Relaxed point defects in LaAu2Si2 (I4/mmm)

Each is one defect in a periodic cell, named by the atoms that it adds and removes. Nearby atoms may have rearranged, and its site needn't be the most stable one. Unless it was free, the lattice is the bulk crystal's, which may come from another functional.

One La vacancy (Au20La9Si20), relaxed in r2SCAN:
49
Lattice="-8.7478 4.3739 0 -6.5609 -6.5609 -5.1199 -10.9348 -6.5609 5.1199" pbc="T T T"
Si -8.735 -4.389 -3.942
Si -13.145 -4.349 -3.948
Au -10.927 -8.763 -2.561
Au -17.498 -6.555 -2.576
Au -8.692 -6.556 -2.598
Au -13.118 -6.543 -2.581
Au -10.942 -4.373 -2.568
Au -6.568 -4.405 -2.567
Au -15.307 -4.331 -2.569
Au -13.157 -2.192 -2.6
Au -8.758 -2.19 -2.571
Au -10.95 0.022 -2.553
Si -15.335 -10.957 -1.177
Si -19.682 -6.575 -1.172
Si -15.304 -6.553 -1.188
Si -10.914 -6.565 -1.205
Si -15.301 -2.183 -1.16
Si -10.95 -2.177 -1.186
Si -6.554 -2.196 -1.193
Si -10.902 2.215 -1.177
La -17.493 -8.761 0.003
La -21.893 -8.743 -0.003
La -13.115 -8.738 0.003
La -17.489 -4.371 0
La -13.122 -4.374 0
La -8.754 -4.376 0
La -13.128 -0.01 -0.003
La -8.75 0.013 -0.003
La -4.35 -0.004 0.003
Si -15.341 -10.963 1.177
Si -19.689 -6.552 1.193
Si -15.294 -6.571 1.186
Si -10.942 -6.565 1.16
Si -15.33 -2.183 1.205
Si -10.939 -2.195 1.188
Si -6.561 -2.173 1.172
Si -10.908 2.209 1.177
Au -15.293 -8.77 2.553
Au -17.486 -6.558 2.571
Au -13.086 -6.555 2.6
Au -15.301 -4.375 2.568
Au -10.936 -4.417 2.569
Au -19.675 -4.342 2.567
Au -17.551 -2.192 2.598
Au -13.126 -2.205 2.581
Au -8.745 -2.193 2.576
Au -15.317 0.015 2.561
Si -17.508 -4.359 3.942
Si -13.098 -4.399 3.948
